Relaxed structures: amorphous SiO2/HfO2 with an oxide layer of 50% Mg and 50% Ta

Each slab has the added oxide between SiO2 below and HfO2 above. Learned potentials melted, quenched and relaxed it. DFT then relaxed only its middle, for up to 12 steps.

A slab (Hf24Mg4O110Si24Ta4), relaxed in r2SCAN:
166
Lattice="10.5 0 0 0 10.5 0 0 0 29" pbc="T T F"
O 4.05 3.231 5.29
O 6.595 4.036 5.363
O 1.349 4.02 5.542
O 7.47 6.649 5.553
O 6.12 1.372 5.699
O 5.039 7.69 5.708
O 3.249 5.728 5.773
Si 5.555 2.891 5.875
O 6.96 9.418 5.91
Si 2.902 4.169 6.023
O 9.084 4.483 5.961
Si 7.578 5.099 6.127
Si 6.583 7.89 6.189
O 8.576 0.774 6.381
Si 0.034 3.964 6.527
Si 3.808 7.034 6.537
Si 7.029 0.372 6.636
O 2.605 8.134 6.647
O 0.008 2.388 6.915
O 0.534 10.145 6.879
Si 9.966 0.881 7.191
O 5.448 2.96 7.481
Si 1.488 8.949 7.532
O 2.979 3.756 7.614
O 0.316 5.029 7.718
O 6.995 5.216 7.662
O 6.71 7.757 7.814
O 4.504 6.445 7.911
O 0.514 7.755 8.088
O 6.599 0.377 8.26
Si 4.164 3.02 8.438
Si 6.077 6.374 8.381
O 2.411 9.719 8.618
O 9.461 0.794 8.721
Si 0.559 6.25 8.729
O 3.743 1.508 8.846
O 9.68 6.456 9.55
Si 2.637 0.513 9.571
O 4.667 3.824 9.738
O 5.022 9.628 9.736
Si 6.24 0.227 9.837
O 1.762 5.977 9.793
O 1.128 0.967 9.937
O 6.183 6.416 9.989
Si 10.123 0.326 10.099
O 9.811 9.223 10.303
O 6.081 1.741 10.445
O 7.197 4.223 10.68
Si 9.651 7.613 10.703
O 3.07 7.955 10.713
Si 5.829 3.326 10.783
Si 4.043 9.188 10.955
O 3.155 0.048 11.058
O 7.084 9.982 11.085
Si 7.158 5.833 11.18
Si 1.995 6.832 11.191
O 9.493 1.206 11.303
O 8.287 7.061 11.384
O 0.507 7.388 11.577
O 5.097 3.562 12.21
O 4.96 8.893 12.27
O 2.611 6.172 12.523
Si 6.442 9.556 12.542
O 6.689 5.665 12.671
Si 9.648 1.145 12.893
O 9.832 10.054 13.319
O 6.222 0.453 13.382
O 0.659 1.698 13.375
O 7.233 8.568 13.556
O 8.438 1.818 13.684
Si 4.936 4.232 13.683
O 1.883 8.557 13.758
O 3.328 3.768 13.986
Mg 6.661 6.734 14.193
Hf 3.173 7.113 14.218
O 2.844 0.783 14.339
O 4.831 5.785 14.28
Hf 1.148 10.203 14.388
Ta 1.723 2.976 14.537
O 6.06 3.384 14.562
Mg 8.53 9.491 14.676
Ta 6.773 1.577 14.81
O 0.272 4.031 14.88
O 4.37 8.726 15.081
O 10.165 0.546 15.651
O 5.133 1.252 15.706
Ta 3.839 10.378 15.713
Mg 8.906 4.382 15.775
O 7.735 6.103 15.781
O 2.284 6.366 15.79
O 7.411 10.442 15.912
O 8.152 2.45 16.185
O 1.979 9.753 16.239
O 2.156 2.535 16.256
Si 9.459 1.533 16.672
O 10.265 2.683 17.522
O 3.87 0.209 17.673
Hf 2.299 6.305 17.712
Hf 7.536 6.491 17.703
O 8.745 8.127 17.67
O 8.299 4.544 17.829
O 6.206 8.057 17.761
O 9.026 0.585 17.93
O 3.481 4.487 17.864
O 3.489 7.965 17.89
Hf 7.305 9.81 18.055
O 6.402 1.091 18.159
Mg 7.358 2.774 18.219
Hf 1.868 3.009 18.212
O 0.881 4.922 18.302
O 0.961 7.715 18.279
Hf 2.074 9.574 18.316
O 1.5 1.021 18.431
O 5.832 5.933 19.047
Hf 4.81 0.928 19.326
O 5.787 3.145 19.322
Hf 9.716 4.323 19.329
Hf 4.813 7.942 19.335
Ta 4.563 4.515 19.44
Hf 9.825 8.138 19.395
Hf 10.237 1.118 19.506
O 5.842 9.687 19.613
O 8.832 6.266 19.703
O 0.542 9.721 19.73
O 3.344 2.73 19.759
O 8.581 2.65 19.822
O 3.354 6.197 19.85
O 8.453 9.619 19.842
O 0.639 2.902 19.9
O 3.362 9.668 19.901
O 4.473 0.965 21.495
O 9.721 0.966 21.488
O 4.47 4.461 21.496
O 9.719 4.462 21.491
O 4.468 7.959 21.489
O 9.717 7.961 21.484
O 1.943 0.964 21.689
O 7.19 0.96 21.686
O 1.94 4.462 21.69
O 7.189 4.46 21.688
O 1.936 7.962 21.679
O 7.188 7.961 21.678
Hf 3.056 2.714 21.98
Hf 8.305 2.711 21.973
Hf 3.053 6.214 21.974
Hf 8.303 6.211 21.967
Hf 3.054 9.711 21.971
Hf 8.303 9.711 21.965
Hf 0.467 0.961 23.076
Hf 5.718 0.958 23.08
Hf 0.465 4.462 23.079
Hf 5.717 4.46 23.081
Hf 0.465 7.961 23.071
Hf 5.717 7.959 23.074
O 9.666 6.217 23.447
O 4.42 9.71 23.446
O 9.669 9.712 23.441
O 1.61 2.712 23.503
O 4.419 2.714 23.459
O 6.862 2.708 23.5
O 9.668 2.714 23.451
O 1.609 6.214 23.497
O 4.418 6.214 23.451
O 6.862 6.212 23.495
O 1.611 9.709 23.496
O 6.863 9.707 23.496

A slab (Hf24Mg4O110Si24Ta4), relaxed in r2SCAN:
166
Lattice="10.5 0 0 0 10.5 0 0 0 29" pbc="T T F"
O 5.556 5.339 5.305
O 2.915 6.08 5.332
O 3.831 10.454 5.344
O 4.749 7.971 5.426
O 6.627 9.704 5.448
O 1.243 9.675 5.579
Si 4.431 6.442 5.81
O 9.223 9.119 5.847
O 7.293 3.114 5.857
Si 5.069 9.499 5.884
O 1.045 4.351 5.966
O 0.517 7.113 5.964
Si 2.395 0.167 6.143
O 1.891 1.73 6.197
Si 1.555 5.878 6.221
O 9.864 2.401 6.269
Si 6.113 4.17 6.303
Si 0.204 8.68 6.356
Si 7.862 9.688 6.525
Si 0.844 2.901 6.702
Si 8.362 2.306 6.835
O 4.822 3.277 6.776
O 8.015 0.734 7.014
O 4.457 6.346 7.425
O 5.171 9.845 7.483
O 6.718 4.893 7.642
O 2.683 10.059 7.629
O 7.599 8.615 7.74
O 1.917 5.953 7.803
O 0.293 8.938 7.963
O 8.348 3.036 8.305
O 0.941 3.118 8.315
Si 4.509 2.993 8.355
Si 3.371 5.82 8.487
Si 4.021 10.445 8.465
O 3.85 1.557 8.554
Si 7.117 3.914 8.886
O 3.652 4.265 8.905
O 5.884 2.918 9.192
Si 7.363 8.531 9.326
Si 10.376 8.619 9.484
O 6.341 7.437 9.787
O 8.883 8.181 9.803
Si 0.71 3.31 9.902
O 3.329 6.67 9.872
O 4.129 9.816 9.942
O 0.784 7.384 9.95
O 7.032 10.013 9.999
O 10.147 4.508 10.069
O 7.484 4.613 10.292
O 0.213 9.927 10.357
O 0.066 1.977 10.526
Si 2.085 7.122 10.8
O 1.931 3.715 10.947
Mg 6.855 6.289 11.144
Si 10.29 0.624 11.347
Si 3.922 9.303 11.441
O 2.486 8.534 11.543
Si 7.334 10.352 11.552
O 8.696 0.691 11.695
Ta 9.071 4.649 11.66
O 8.83 6.363 11.858
O 1.775 6.128 11.996
O 5.008 8.379 12.14
O 6.115 0.733 12.199
Si 1.635 4.553 12.331
O 7.48 8.943 12.363
O 3.623 10.499 12.515
O 4.066 2.59 12.56
O 0.588 0.452 12.721
O 0.106 4.211 12.759
Si 4.738 1.17 12.908
O 7.729 4.034 12.962
O 6.409 6.492 13.097
Si 6.294 8.113 13.118
Mg 1.813 9.462 13.319
O 2.584 4.48 13.657
O 4.721 1.378 14.535
Ta 3.576 2.967 14.501
O 5.04 4.44 14.545
Ta 6.883 4.678 14.508
O 2.626 7.969 14.455
Mg 0.123 0.99 14.573
O 6.24 8.725 14.601
O 1.907 2.107 14.879
Mg 3.44 6.231 15.025
O 0.907 9.76 15.072
O 7.375 3.103 15.504
O 7.604 6.051 15.543
O 8.889 0.532 15.653
O 9.943 2.762 15.698
Si 8.509 2.084 16.113
O 4.978 6.736 16.202
Hf 6.704 7.733 16.2
Ta 2.007 8.67 16.154
O 3.36 3.609 16.357
Hf 1.226 2.911 16.73
O 3.344 9.839 16.659
O 2.512 6.881 16.82
O 8.131 8.653 17.321
O 0.672 4.581 17.538
O 8.088 1.639 17.635
O 0.578 8.942 17.645
O 0.357 1.282 17.698
Hf 9.268 10.252 17.653
O 5.635 8.486 17.941
O 5.62 4.934 17.986
O 5.19 1.489 18.11
Hf 4.232 6.671 18.11
Hf 4.295 3.389 18.271
O 2.429 2.621 18.517
Hf 4.245 10.112 18.465
O 3.179 5.107 18.969
O 3.239 8.223 18.994
O 8.009 10.294 19.329
Hf 6.882 1.619 19.427
Hf 1.22 4.968 19.37
O 7.959 6.721 19.37
O 2.616 0.042 19.5
Hf 6.994 8.454 19.504
Hf 1.373 8.638 19.516
Hf 1.163 1.449 19.559
O 7.837 3.344 19.587
Hf 6.88 5.069 19.587
O 0.551 6.798 19.889
O 5.321 3.236 20.023
O 5.442 6.779 19.963
O 0.085 10.216 19.97
O 5.545 10.178 20.021
O 0.323 3.274 20.052
O 1.407 1.513 21.646
O 6.657 1.513 21.644
O 1.409 5.013 21.648
O 6.658 5.015 21.646
O 6.659 8.511 21.647
O 1.411 8.508 21.651
O 4.131 1.521 21.84
O 9.38 1.512 21.838
O 4.129 5.024 21.842
O 9.381 5.016 21.842
O 4.131 8.518 21.841
O 9.382 8.513 21.841
Hf 5.245 3.272 22.128
Hf 10.496 3.264 22.129
Hf 0 6.765 22.133
Hf 5.248 6.77 22.13
Hf 5.246 10.269 22.128
Hf 10.496 10.264 22.129
Hf 2.66 1.519 23.23
Hf 7.908 1.512 23.229
Hf 2.66 5.02 23.234
Hf 7.911 5.014 23.231
Hf 2.663 8.517 23.235
Hf 7.912 8.513 23.231
O 1.364 3.27 23.604
O 6.614 3.268 23.602
O 1.369 6.764 23.609
O 6.619 6.765 23.604
O 1.365 10.269 23.603
O 6.613 10.267 23.602
O 3.807 3.271 23.654
O 9.056 3.261 23.652
O 3.812 6.772 23.661
O 9.06 6.765 23.659
O 3.806 10.271 23.652
O 9.056 10.263 23.653

A slab (Hf24Mg4O110Si24Ta4), relaxed in r2SCAN:
166
Lattice="10.5 0 0 0 10.5 0 0 0 29" pbc="T T F"
O 7.792 6.409 5.372
O 9.318 0.576 5.486
O 6.5 4.325 5.525
O 5.131 6.697 5.48
O 0.735 9.336 5.51
O 4.4 3.028 5.562
O 9.634 3.344 5.656
O 1.735 3.892 5.747
O 7.236 1.981 5.811
O 2.828 7.731 5.769
Si 6.416 5.857 5.947
O 10.344 5.91 5.863
Si 8.843 1.992 6.146
Si 5.953 2.95 6.127
O 9.013 8.357 6.126
Si 9.833 9.723 6.222
Si 0.259 4.372 6.267
Si 9.035 6.769 6.328
Si 2.049 9.017 6.367
Si 3.193 3.701 6.476
O 2.794 10.474 6.475
Si 3.943 6.858 6.583
O 3.531 5.275 6.957
O 3.059 2.506 7.598
O 6.294 5.914 7.576
O 9.304 1.963 7.715
O 5.747 2.725 7.716
Si 2.815 0.906 7.827
O 4.352 7.884 7.819
O 1.593 8.544 7.85
O 9.842 10.011 7.822
O 0.318 4.396 7.894
O 8.743 6.346 7.9
Si 10.226 0.905 8.549
O 1.346 0.961 8.518
O 3.918 0.04 8.713
Si 7.461 5.685 8.678
O 7.516 4.09 8.995
Si 4.365 8.983 9.019
Si 6.325 3.027 9.14
O 1.452 6.236 9.298
Si 0.247 5.124 9.402
Si 1.699 7.896 9.405
O 5.882 9.178 9.6
O 6.907 1.677 9.784
O 5.131 3.602 10.024
O 3.24 8.28 9.963
O 9.993 1.21 10.145
O 7.068 6.352 10.076
O 9.605 6.017 10.267
O 0.126 3.787 10.373
O 0.828 8.46 10.602
O 8.219 8.405 10.854
Si 8.37 6.793 10.953
Si 6.773 9.143 10.951
Si 9.974 2.509 11.166
O 3.274 2.2 11.332
Si 7.114 1.608 11.388
Si 4.573 3.058 11.444
O 7.163 0.028 11.698
O 8.431 2.506 11.727
O 5.726 8.365 11.941
Mg 1.914 1.183 12.008
O 5.813 2.207 12.148
O 4.401 4.448 12.243
Mg 1.702 8.139 12.318
O 0.363 2.26 12.514
O 8.117 6.386 12.502
O 2.967 6.667 12.81
O 2.545 10.056 12.884
Si 3.973 5.566 13.256
Si 5.538 8.024 13.47
O 7.03 4.2 13.628
Si 7.317 5.706 13.723
O 5.598 6.361 13.654
O 0.296 8.45 13.751
O 4.204 8.497 14.191
O 6.781 8.613 14.31
O 3.239 1.661 14.512
Ta 3.331 10.16 14.549
Mg 10.466 2.474 14.562
O 3.582 4.724 14.619
O 7.668 1.022 14.723
O 0.19 0.603 14.843
Mg 7.115 2.865 14.881
O 8.04 6.212 15.091
O 5.126 0.056 15.246
Ta 0.119 9.358 15.284
Ta 6.93 10.102 15.485
Ta 3.472 3.155 15.621
O 8.95 3.196 15.692
O 2.118 9.267 15.684
O 8.708 9.101 15.932
O 5.383 2.943 15.991
O 1.565 3.079 15.999
Hf 8.732 7.215 16.609
O 0.245 7.566 16.605
O 6.566 9.94 17.434
O 3.514 4.378 17.518
O 3.588 7.161 17.502
O 6.846 7.277 17.495
O 0.436 9.93 17.482
O 3.484 1.985 17.585
Hf 8.816 3.401 17.588
O 7.012 4.542 17.653
O 0.048 4.597 17.721
Hf 1.867 8.418 17.724
O 3.603 9.678 17.726
Hf 1.579 3.059 18.041
Hf 5.429 3.056 18.04
Hf 5.187 8.3 18.019
O 7.332 2.014 18.074
O 10.209 2.048 18.177
O 8.932 6.778 18.667
Hf 3.485 5.725 18.999
O 1.65 6.834 19.035
Hf 7.046 5.845 19.139
Hf 0.129 0.327 19.159
Hf 6.942 0.386 19.192
Hf 3.504 0.533 19.166
Hf 0.003 5.725 19.34
O 1.791 1.54 19.411
O 5.244 1.54 19.393
O 5.229 6.809 19.398
O 1.81 4.376 19.618
O 5.247 4.37 19.576
O 1.794 9.513 19.587
O 5.345 9.54 19.638
O 8.761 10.102 19.6
O 8.735 4.457 19.656
O 0.024 2.63 21.244
O 3.521 2.631 21.244
O 7.022 2.631 21.246
O 0.024 7.881 21.236
O 3.525 7.882 21.236
O 7.026 7.882 21.238
O 0.024 5.157 21.434
O 3.521 5.156 21.431
O 7.023 5.158 21.433
O 0.023 10.408 21.434
O 3.529 10.409 21.433
O 7.027 10.411 21.43
Hf 1.772 4.039 21.726
Hf 5.271 4.042 21.723
Hf 8.772 4.042 21.725
Hf 1.776 9.293 21.716
Hf 5.277 9.293 21.717
Hf 8.774 9.293 21.719
Hf 0.024 1.377 22.828
Hf 3.526 1.377 22.827
Hf 7.026 1.377 22.827
Hf 0.025 6.629 22.821
Hf 3.523 6.63 22.819
Hf 7.024 6.63 22.821
O 1.777 0.227 23.247
O 5.279 0.23 23.249
O 1.772 2.67 23.202
O 5.269 2.674 23.2
O 8.776 2.672 23.2
O 5.272 5.484 23.245
O 8.773 5.482 23.248
O 1.772 7.922 23.189
O 5.274 7.925 23.191
O 8.777 7.923 23.193
O 8.772 0.228 23.252
O 1.774 5.48 23.251

A slab (Hf24Mg4O110Si24Ta4), relaxed in r2SCAN:
166
Lattice="10.5 0 0 0 10.5 0 0 0 29" pbc="T T F"
O 3.676 7.601 5.337
O 3.082 10.198 5.47
O 2.122 2.226 5.633
O 2.661 4.949 5.627
O 5.307 5.463 5.552
O 0.123 4.007 5.828
O 5.762 9.239 5.843
Si 3.829 6.07 5.934
Si 4.127 9.036 6.015
O 0.396 0.261 6.061
O 7.866 4.524 6.085
O 7.292 7.121 6.077
O 8.358 9.813 6.14
Si 1.979 0.696 6.209
O 8.884 2.026 6.186
Si 1.704 3.715 6.19
Si 6.698 5.622 6.432
Si 9.169 3.607 6.51
Si 7.172 8.71 6.509
Si 9.377 0.523 6.638
O 3.804 6.419 7.516
O 4.008 9.13 7.632
O 2.336 0.606 7.804
O 1.901 3.538 7.792
O 6.119 5.39 7.984
O 9.402 3.874 8.095
O 7.287 8.563 8.143
O 9.405 0.626 8.265
O 8.967 6.445 8.379
Si 3.455 10.267 8.627
Si 4.685 5.792 8.707
Si 9.754 5.168 9
O 0.86 5.498 9.053
Si 8.414 7.812 9.054
O 4.608 0.813 9.15
Si 2.078 4.358 9.188
O 3.663 4.735 9.345
Si 8.828 0.103 9.646
O 7.228 0.313 9.674
O 9.318 8.986 9.745
O 5.029 6.921 9.829
O 2.962 9.489 9.923
Si 5.754 0.713 10.255
O 7.585 7.379 10.43
O 1.892 3.519 10.544
O 9.217 5.064 10.493
O 9.497 0.846 10.866
O 5.837 2.173 10.953
Si 6.141 6.898 11.046
Mg 3.733 8.272 11.15
O 5.486 10.107 11.45
O 8.204 3.037 11.62
O 6.316 5.38 11.567
O 1.278 1.467 11.915
Si 9.156 4.312 11.908
O 2.643 6.804 11.91
Si 1.469 3.059 12.032
Mg 9.309 8.359 12.014
Si 10.39 0.698 12.222
Si 6.86 2.37 12.184
O 5.426 7.699 12.221
O 0.141 3.942 12.368
O 10.365 6.883 12.628
O 10.479 9.708 12.657
O 7.643 8.838 12.846
Si 6.487 9.949 12.779
O 7.133 0.941 12.855
Si 6.748 5.014 13.09
O 8.372 5.124 13.081
O 6.239 3.46 13.242
O 2.383 3.303 13.347
Ta 1.532 6.845 13.322
O 9.71 1.698 13.367
O 1.998 8.506 14.087
Mg 6.464 7.709 14.217
O 5.652 9.608 14.168
O 6.101 5.731 14.356
O 1.797 5.443 14.624
Si 2.056 3.841 14.877
O 3.173 0.59 14.978
O 5.619 1.712 15.019
Mg 5.406 3.689 15.144
O 8.595 0.126 15.225
Ta 9.557 1.81 15.204
O 0.608 0.615 15.438
Ta 1.875 9.761 15.502
Ta 4.902 0.207 15.643
O 8.03 2.923 15.598
O 0.656 3.208 15.588
O 3.451 3.562 15.707
O 7.715 8.204 15.784
O 10.482 8.56 15.828
Si 8.98 9.219 15.88
O 3.669 8.939 16.072
O 4.841 1.257 17.343
O 9.38 1.719 17.388
O 5.708 3.945 17.375
O 5.617 6.886 17.512
O 5.751 9.499 17.459
O 8.976 9.544 17.549
O 1.721 9.704 17.505
Hf 7.618 3.048 17.602
O 2.083 1.813 17.65
O 2.07 4.339 17.731
O 9.211 4.275 17.664
O 2.13 7.158 17.681
Hf 3.729 2.975 17.814
O 9.104 7.046 17.756
Hf 0.458 3.04 17.939
Hf 3.978 8.078 17.856
Hf 7.298 8.069 17.931
Hf 0.341 8.12 17.984
O 7.277 1.439 18.856
Hf 5.511 0.329 19.073
Hf 2.079 0.432 19.143
Hf 9.096 0.381 19.096
Hf 5.638 5.436 19.06
Hf 9.108 5.598 19.184
Hf 2.145 5.676 19.181
O 0.31 1.5 19.417
O 3.951 6.642 19.387
O 7.279 6.65 19.412
O 3.83 9.42 19.413
O 3.824 1.503 19.5
O 3.945 4.149 19.506
O 7.358 4.134 19.485
O 0.381 6.699 19.462
O 0.344 4.19 19.625
O 0.246 9.433 19.56
O 7.337 9.431 19.554
O 2.09 0.047 21.228
O 5.59 0.05 21.222
O 9.081 0.049 21.224
O 2.092 5.298 21.232
O 5.594 5.301 21.234
O 9.083 5.299 21.236
O 2.094 2.769 21.421
O 5.591 2.772 21.426
O 9.089 2.773 21.424
O 2.093 8.019 21.424
O 5.596 8.019 21.427
O 9.092 8.019 21.424
Hf 0.342 3.886 21.713
Hf 3.843 3.886 21.715
Hf 7.34 3.889 21.718
Hf 0.342 9.134 21.709
Hf 3.845 9.133 21.707
Hf 7.342 9.135 21.708
Hf 2.092 1.297 22.811
Hf 5.591 1.295 22.811
Hf 9.088 1.298 22.81
Hf 2.093 6.549 22.816
Hf 5.594 6.548 22.82
Hf 9.091 6.55 22.82
O 0.335 0.002 23.18
O 3.844 -0.001 23.181
O 7.337 0.002 23.182
O 0.343 2.442 23.233
O 3.839 2.442 23.24
O 7.34 2.444 23.24
O 0.343 5.252 23.187
O 3.843 5.252 23.189
O 7.339 5.252 23.198
O 0.343 7.695 23.238
O 3.843 7.694 23.238
O 7.345 7.697 23.242

A slab (Hf24Mg4O110Si24Ta4), relaxed in r2SCAN:
166
Lattice="10.5 0 0 0 10.5 0 0 0 29" pbc="T T F"
O 2.317 4.683 5.261
O 10.159 4.002 5.423
O 4.77 3.497 5.454
O 4.715 6.122 5.532
O 7.372 3.883 5.813
Si 3.841 4.795 5.853
O 1.594 2.268 6.035
Si 1.159 3.825 6.049
O 6.919 7.622 6.065
O 6.469 1.469 6.287
Si 6.066 3.047 6.337
O 2.811 0.039 6.407
Si 8.874 3.632 6.375
O 8.157 9.908 6.408
Si 5.41 7.195 6.541
O 4.389 8.449 6.609
O 8.982 2.022 6.668
O 9.612 7.793 6.822
Si 8.081 8.376 6.949
Si 7.846 0.887 6.964
Si 2.26 1.358 7.183
Si 3.17 9.232 7.3
O 3.602 4.779 7.452
O 1.856 8.238 7.467
O 1.033 4.197 7.636
O 8.996 4.578 7.697
O 5.712 3.369 7.909
Si 0.318 7.854 7.943
O 3.384 2.216 7.996
O 5.585 6.609 8.056
O 1.217 0.791 8.286
Si 4.162 3.597 8.395
O 7.768 0.681 8.549
O 7.567 8.204 8.508
Si 10.361 4.846 8.55
O 0.245 6.421 8.716
O 3.718 9.927 8.677
O 10.392 9.069 8.919
Si 6.461 7.337 9.295
Si 0.64 10.377 9.486
O 10.117 3.985 9.856
O 3.843 4.11 9.897
O 5.589 0.599 10.012
Si 7.191 0.681 10.027
O 5.411 8.35 9.977
Si 4.647 9.773 10.004
O 10.211 0.867 10.341
O 1.66 9.615 10.469
O 7.261 6.57 10.562
O 7.733 9.822 10.7
O 7.859 1.855 10.954
Si 3.084 4.159 11.369
Si 10.465 4.265 11.397
O 1.504 4.709 11.417
Si 9.351 1.529 11.517
O 3.957 9.736 11.479
O 9.464 5.472 11.841
Si 8.306 6.606 11.86
Si 2.408 9.406 11.864
O 3.101 2.715 11.953
O 9.006 8.084 12.024
O 10.115 2.821 12.11
O 3.787 5.432 12.188
Si 8.148 9.458 12.197
O 2.405 7.861 12.408
O 9.195 0.245 12.648
O 1.846 0.001 12.892
Si 3.247 6.654 13.143
O 6.882 9.32 13.139
Mg 2.921 1.589 13.421
O 7.605 6.441 13.352
O 4.763 0.719 13.643
O 4.666 7.296 13.705
O 6.038 3.65 13.795
Mg 0.222 10.447 13.919
Mg 5.73 5.493 14.249
Hf 5.143 9.25 14.188
O 2.429 6.031 14.396
O 8.79 3.245 14.452
Ta 5.591 2.12 14.641
O 3.595 2.868 14.793
O 7.205 1.013 14.854
O 1.066 3.877 14.879
Si 8.172 6.807 14.918
O 0.665 8.796 14.894
O 9.661 6.107 15.214
O 8.431 8.36 15.213
O 3.406 9.559 15.182
O 0.922 0.885 15.523
Ta 9.836 4.157 15.476
Mg 1.082 6.931 15.596
O 7.057 5.916 15.682
Ta 2.788 4.315 15.83
O 4.603 5.054 15.99
O 5.99 9.041 15.96
Hf 7.832 10.132 16.031
Ta 1.811 9.688 16.089
O 5.287 1.905 16.48
O 2.07 5.671 17.01
O 1.746 8.08 17.129
O 9.339 0.348 17.177
O 9.797 3.436 17.226
O 2.2 3.072 17.305
Hf 5.971 5.449 17.567
Hf 0.381 1.724 17.658
O 7.142 3.72 17.707
O 6.899 0.025 17.82
O 1.564 0.107 17.81
O 7.154 7.155 17.803
Hf 5.761 8.697 18.056
O 4.102 9.681 18.162
Hf 5.732 2.253 18.324
O 4.541 6.947 18.265
O 4.694 4.06 18.528
Hf 2.557 7.016 18.696
O 9.555 5.465 19.074
Hf 8.439 0.086 19.224
O 9.563 1.853 19.234
Hf 2.9 3.486 19.235
Hf 8.537 3.77 19.209
O 9.379 8.834 19.155
Hf 2.844 0.067 19.33
Hf 8.447 7.087 19.344
O 4.133 1.716 19.363
O 1.622 1.88 19.636
O 7.085 1.841 19.749
O 2.041 5.292 19.664
O 7.035 5.323 19.699
O 2.005 8.719 19.745
O 6.838 8.86 19.766
O 2.971 0.066 21.369
O 8.223 0.059 21.377
O 2.969 3.568 21.374
O 8.22 3.565 21.377
O 2.965 7.075 21.372
O 8.217 7.064 21.376
O 0.446 0.067 21.564
O 5.697 0.066 21.57
O 0.444 3.568 21.565
O 5.697 3.567 21.571
O 0.441 7.069 21.565
O 5.692 7.066 21.568
Hf 1.562 1.817 21.855
Hf 6.812 1.815 21.863
Hf 1.558 5.32 21.856
Hf 6.809 5.318 21.862
Hf 1.561 8.818 21.854
Hf 6.81 8.816 21.861
Hf 4.225 0.065 22.955
Hf 9.48 0.063 22.957
Hf 4.225 3.566 22.958
Hf 9.477 3.565 22.958
Hf 4.222 7.068 22.956
Hf 9.475 7.066 22.958
O 2.933 1.819 23.326
O 8.186 1.818 23.332
O 2.929 5.322 23.327
O 8.183 5.318 23.331
O 2.932 8.822 23.327
O 8.183 8.815 23.334
O 0.126 1.815 23.378
O 5.373 1.815 23.384
O 0.123 5.317 23.381
O 5.37 5.317 23.384
O 0.125 8.817 23.381
O 5.373 8.814 23.383
